Relaxed structures: I4/mmm Ba2ZrS4(001) on F-43m BeS(100)

1 cell of Ba2ZrS4(001) on 2 of BeS(100), with [100] along [001]; the film is strained by −1.9% and −1.9% in the plane and +1.2% along its normal. The learned potential PET-MAD placed the film on the substrate, for up to three pairs of terminations. DFT then relaxed up to 6 Å on each side of the interface, with the rest of the substrate held and the rest of the film rigid, and the same atoms of each slab alone.

The interface (6 Ba, 16 Be, 28 S and 3 Zr atoms), relaxed in r2SCAN+rVV10:
53
Lattice="3.4399 3.4399 0 -3.4399 3.4399 0 0 0 56" pbc="T T F"
Be 0 0.002 7.513
S -0.003 1.859 7.677
S 0 5.022 7.679
Be 1.719 1.719 8.929
Be 1.721 5.157 8.931
S -1.726 3.438 10.154
S 1.725 3.439 10.155
Be 0 0 11.372
Be 0 3.44 11.364
S 0 1.72 12.568
S 0 5.16 12.568
Be -1.72 1.72 13.784
Be 1.72 1.72 13.784
S -1.72 3.44 15
S 1.72 3.44 15
Be 0 0 16.216
Be 0 3.44 16.216
S 0 1.72 17.432
S 0 5.16 17.432
Be -1.72 1.72 18.648
Be 1.72 1.72 18.648
S -1.72 3.44 19.865
S 1.72 3.44 19.865
Be 0 3.443 21.076
Be 0 6.877 21.076
S 0 1.719 22.285
S 0 5.161 22.294
Be -1.706 1.72 23.5
Be 1.706 1.72 23.5
S -1.771 3.43 24.744
S 1.771 3.43 24.744
Be 0 3.825 25.529
Ba 0 0.818 27.416
S -0.001 4.478 27.426
S -1.723 2.663 29.955
S 1.723 2.663 29.955
Zr -0.001 4.369 30.029
Ba 0.001 0.946 32.249
S -0.002 4.383 32.57
S -0.002 0.941 35.338
Ba 0 4.385 35.659
Zr -0.001 0.945 37.943
S -1.72 2.666 37.94
S 1.718 2.666 37.941
Ba 0.001 4.385 40.224
S -0.002 0.943 40.545
S -0.002 4.381 43.313
Ba 0 0.946 43.634
S -1.72 2.662 45.91
S 1.716 2.659 45.908
Zr 0.002 4.384 45.947
Ba 0.005 0.942 48.095
S -0.002 4.377 48.508

The strained slab of I4/mmm Ba2ZrS4(001) alone (6 Ba, 12 S and 3 Zr atoms), relaxed in r2SCAN+rVV10:
21
Lattice="3.4399 3.4399 0 -3.4399 3.4399 0 0 0 34.56" pbc="T T F"
S -0.004 4.381 6.703
Ba -0.001 0.944 7.102
S -1.722 2.662 9.307
S 1.717 2.663 9.307
Zr -0.003 4.383 9.266
Ba -0.002 0.944 11.588
S -0.004 4.381 11.909
S -0.004 0.939 14.677
Ba -0.003 4.383 14.998
Zr -0.003 0.944 17.282
S -1.722 2.664 17.279
S 1.715 2.664 17.28
Ba -0.002 4.383 19.563
S -0.004 0.941 19.884
S -0.004 4.379 22.652
Ba -0.003 0.944 22.973
S -1.722 2.66 25.249
S 1.714 2.657 25.247
Zr 0 4.382 25.286
Ba 0.003 0.94 27.434
S -0.004 4.375 27.846

The interface (6 Ba, 16 Be, 28 S and 3 Zr atoms), relaxed in r2SCAN+rVV10:
53
Lattice="3.4399 3.4399 0 -3.4399 3.4399 0 0 0 57.6" pbc="T T F"
S -0.003 5.164 7.029
Be -1.294 5.158 8.453
Be 1.286 5.158 8.454
S -1.725 3.438 9.547
S 1.719 3.438 9.545
Be -0.003 0.022 10.772
Be -0.002 3.416 10.768
S 0 1.721 11.988
S 0 5.157 11.965
Be -1.72 1.72 13.185
Be 1.72 1.72 13.185
S -1.72 3.44 14.401
S 1.72 3.44 14.401
Be 0 0 15.617
Be 0 3.44 15.617
S 0 1.72 16.833
S 0 5.16 16.833
Be -1.72 1.72 18.05
Be 1.72 1.72 18.05
S -1.72 3.44 19.266
S 1.72 3.44 19.266
Be 0 0 20.482
Be 0 3.44 20.482
S 0.001 1.72 21.701
S 0.002 5.16 21.689
Be -1.701 5.161 22.905
Be 1.704 5.161 22.906
S -1.717 3.442 24.134
S 1.724 3.441 24.134
Be 0.004 0.38 25.254
Be 0.004 3.062 25.25
S -0.004 1.723 26.63
S 0.087 5.251 29.42
Ba 0.1 1.816 29.842
S -1.625 3.534 32.049
S 1.817 3.538 32.049
Zr 0.095 5.255 31.97
Ba 0.095 1.816 34.316
S 0.092 5.253 34.637
S 0.093 1.812 37.405
Ba 0.094 5.256 37.726
Zr 0.093 1.816 40.01
S -1.626 3.536 40.007
S 1.812 3.537 40.008
Ba 0.095 5.256 42.291
S 0.092 1.813 42.612
S 0.093 5.251 45.38
Ba 0.094 1.816 45.701
S -1.625 3.532 47.977
S 1.811 3.529 47.975
Zr 0.096 5.255 48.014
Ba 0.1 1.813 50.162
S 0.092 5.248 50.575
